Relaxed surfaces of BaBi2O6 (P-31m)

Miller indices refer to the conventional cell with roughly a = 5.7 Å, c = 5.9 Å. A slab's termination, or an adsorbate's site, needn't be the most stable one. Unless it was free, the lattice is the bulk crystal's, which may come from another functional.

A (2-1-12) slab (6 Ba, 12 Bi and 36 O atoms), relaxed in r2SCAN with the first 20 atoms held:
54
Lattice="8.0525 0 0 0 9.7098 0 0 0 27.8731" pbc="T T F"
O 6.333 1.847 11.924
O 6.333 7.863 11.924
Ba 0.247 0 12.346
Bi 4.273 1.618 12.346
Bi 4.273 8.092 12.346
O 2.214 1.847 12.768
O 2.214 7.863 12.768
O 1.938 4.855 13.052
O 4.657 0 13.652
O 4.382 3.008 13.937
O 4.382 6.702 13.937
Bi 2.322 3.237 14.358
Ba 6.348 4.855 14.358
Bi 2.322 6.473 14.358
O 0.262 3.008 14.78
O 0.262 6.702 14.78
O 8.039 0 15.064
O 2.706 4.855 15.664
O 2.43 1.847 15.949
O 2.43 7.863 15.949
Bi 8.034 1.667 8.15
Bi 0.432 7.723 8.082
O 2.378 7.133 8.265
Ba 3.94 9.024 8.643
O 6.07 1.647 8.811
O 6.101 7.811 8.755
O 5.757 4.794 9.021
O 0.792 9.669 9.021
O 0.229 2.981 9.734
O 0.221 6.651 9.898
Bi 6.185 3.22 10.295
Ba 2.238 5.032 10.307
Bi 6.233 6.464 10.274
O 4.128 2.984 10.749
O 4.145 6.785 10.725
O 3.793 0.003 11.084
O 6.596 4.831 11.606
Ba 4.402 0.01 16.391
Bi 0.35 1.643 16.357
Bi 0.345 8.074 16.376
O 6.353 1.787 16.708
O 6.348 7.883 16.732
O 6.032 4.773 16.953
O 0.752 0.013 17.718
O 0.409 3.035 17.92
O 0.375 6.683 17.977
Bi 6.34 6.352 18.248
Bi 6.334 3.181 18.338
Ba 2.639 4.786 18.299
O 4.413 2.874 18.713
O 4.484 6.78 18.751
O 7.237 0.173 18.989
O 7.246 1.225 19.639
O 6.847 4.813 19.592
